Relaxed surfaces of Ta3Nb2Ru (C2/m)

Miller indices refer to the conventional cell with roughly a = 10.3 Å, b = 3.2 Å, c = 6.5 Å, beta = 109.0°. A slab's termination, or an adsorbate's site, needn't be the most stable one. Unless it was free, the lattice is the bulk crystal's, which may come from another functional.

A (20-1) slab (6 Nb, 3 Ru and 9 Ta atoms), relaxed in r2SCAN with the first 6 atoms held:
18
Lattice="3.2569 0 0 1.6285 6.9012 0 0 0 26.4104" pbc="T T F"
Ta 1.628 2.295 12.034
Ta 3.257 4.595 12.083
Ta 1.628 6.894 12.131
Nb 3.257 2.256 14.373
Nb 1.628 4.626 14.376
Ru 3.257 6.892 14.375
Ta 3.253 4.608 7.538
Ta 4.881 6.891 7.524
Ta 1.625 2.298 7.613
Nb 1.627 0.041 9.782
Ru 3.256 2.282 9.78
Nb 1.626 4.569 9.784
Ta 3.258 0.007 16.643
Ta 1.63 2.269 16.695
Ta 3.258 4.595 16.71
Ru 1.633 4.609 18.746
Nb 3.259 2.34 18.949
Nb 3.262 6.823 18.951

A (310) slab (10 Nb, 5 Ru and 15 Ta atoms), relaxed in r2SCAN:
30
Lattice="6.4904 0 0 1.6048 6.9011 0 0 0 24.1509" pbc="T T F"
Nb 6.425 2.321 7.465
Ta 3.253 2.362 7.508
Ta 1.591 4.59 7.537
Nb 3.255 6.867 7.479
Ta 6.39 6.89 7.562
Ru 4.847 4.601 7.728
Ta 1.61 6.9 9.748
Ru 3.24 0.035 9.764
Nb 1.634 2.271 9.766
Ta 4.825 2.255 9.803
Ta 3.253 4.62 9.76
Nb 6.458 4.617 9.766
Ta 1.66 0.03 12.047
Nb 4.853 0.029 12.057
Ru 3.245 2.306 12.075
Ta 6.49 2.306 12.075
Nb 1.637 4.582 12.094
Ta 4.83 4.581 12.104
Ta 1.665 2.356 14.348
Nb 4.857 2.34 14.385
Ru 3.25 4.576 14.387
Ta 6.485 4.613 14.403
Nb 1.638 6.896 14.385
Ta 4.842 6.892 14.391
Ru 1.643 0.01 16.423
Ta 4.899 0.022 16.614
Ta 3.238 2.249 16.643
Ta 1.705 4.622 16.589
Nb 6.556 2.29 16.685
Nb 4.84 4.645 16.672

A (11-2) slab (10 Nb, 5 Ru and 15 Ta atoms), relaxed in r2SCAN:
30
Lattice="5.3838 0 0 1.4788 8.325 0 0 0 24.1433" pbc="T T F"
Nb 1.442 0.654 7.473
Ta 4.41 2.098 7.494
Nb 1.977 3.499 7.474
Ta 4.842 4.909 7.553
Ta 5.462 7.685 7.585
Ru 2.437 6.295 7.718
Ru 5.339 0.059 9.773
Ta 2.953 1.396 9.781
Nb 5.86 2.746 9.773
Ta 3.434 4.148 9.764
Nb 6.368 5.581 9.756
Ta 3.868 6.971 9.755
Ta 1.396 0.72 12.059
Ru 4.381 2.096 12.072
Ta 1.982 3.473 12.084
Nb 4.867 4.838 12.078
Ta 2.428 6.259 12.072
Nb 5.373 7.679 12.065
Ta 5.328 0.045 14.379
Nb 2.901 1.447 14.37
Ta 5.809 2.797 14.362
Ru 3.423 4.133 14.37
Ta 0.989 5.546 14.388
Nb 3.872 6.936 14.387
Ru 2.42 6.222 16.425
Ta 4.352 2.094 16.65
Ta 4.779 4.833 16.559
Ta 5.398 7.609 16.591
Nb 1.401 0.693 16.669
Nb 1.936 3.538 16.67

A (101) slab (10 Nb, 5 Ru and 15 Ta atoms), relaxed in r2SCAN:
30
Lattice="3.2569 0 0 0 13.7522 0 0 0 24.1712" pbc="T T F"
Ta 1.628 0.071 7.535
Ta 1.628 4.52 7.508
Nb 0 6.878 7.521
Ta 1.628 9.154 7.502
Nb 0 11.445 7.508
Ru 0 2.331 7.715
Ru 1.628 6.887 9.741
Nb 1.628 2.304 9.765
Ta 0 4.674 9.782
Ta 0 9.12 9.766
Nb 1.628 11.456 9.804
Ta 0 13.735 9.789
Nb 0 2.289 12.116
Ta 1.628 4.587 12.086
Nb 0 6.885 12.055
Ta 1.628 9.224 12.072
Ru 0 11.463 12.086
Ta 1.628 13.702 12.099
Ta 0 0.054 14.405
Ru 1.628 2.288 14.43
Ta 0 4.501 14.389
Nb 1.628 6.871 14.406
Ta 0 9.191 14.383
Nb 1.628 11.47 14.367
Ru 0 6.843 16.456
Ta 1.628 9.103 16.636
Ta 1.628 0.02 16.67
Nb 0 2.296 16.65
Ta 1.628 4.654 16.663
Nb 0 11.481 16.664

A (201) slab (20 Nb, 10 Ru and 30 Ta atoms), relaxed in r2SCAN:
60
Lattice="3.2569 0 0 0 18.8987 0 0 0 31.6395" pbc="T T F"
Ta 0 0.094 7.624
Nb 1.628 2.217 8.035
Nb 0 11.764 8.197
Ta 0 4.539 8.634
Ta 1.628 14.013 8.63
Ru 1.628 6.607 9.293
Ru 0 16.053 9.271
Ta 0 8.715 9.535
Ta 1.628 18.275 9.64
Nb 1.628 11.086 10.219
Nb 0 1.643 10.277
Ta 1.628 3.881 10.815
Ta 0 13.317 10.808
Nb 0 6.127 11.338
Nb 1.628 15.568 11.335
Ta 1.628 8.422 11.865
Ta 0 17.845 11.951
Ru 1.628 1.107 12.483
Ru 0 10.558 12.457
Ta 0 3.281 13.027
Ta 1.628 12.727 13.03
Nb 1.628 5.551 13.626
Nb 0 14.991 13.629
Ta 0 7.789 14.132
Ta 1.628 17.231 14.163
Nb 0 0.563 14.684
Nb 1.628 9.998 14.651
Ta 1.628 2.819 15.278
Ta 0 12.255 15.258
Ru 0 4.998 15.82
Ru 1.628 14.447 15.82
Ta 1.628 7.177 16.362
Ta 0 16.639 16.381
Nb 0 9.433 16.955
Nb 1.628 18.896 16.988
Ta 0 2.207 17.507
Ta 1.628 11.664 17.477
Nb 1.628 4.445 18.014
Nb 0 13.903 18.01
Ta 0 6.715 18.613
Ta 1.628 16.168 18.609
Ru 1.628 8.889 19.156
Ru 0 18.337 19.183
Ta 0 11.05 19.689
Ta 1.628 1.575 19.775
Nb 0 3.869 20.302
Nb 1.628 13.327 20.304
Ta 1.628 6.115 20.825
Ta 0 15.578 20.831
Nb 0 8.353 21.362
Nb 1.628 17.809 21.42
Ta 1.628 10.62 21.999
Ta 0 1.281 22.105
Ru 1.628 3.389 22.347
Ru 0 12.842 22.368
Ta 0 5.457 23.006
Ta 1.628 14.882 23.01
Nb 0 17.131 23.442
Nb 1.628 7.779 23.604
Ta 0 9.902 24.016
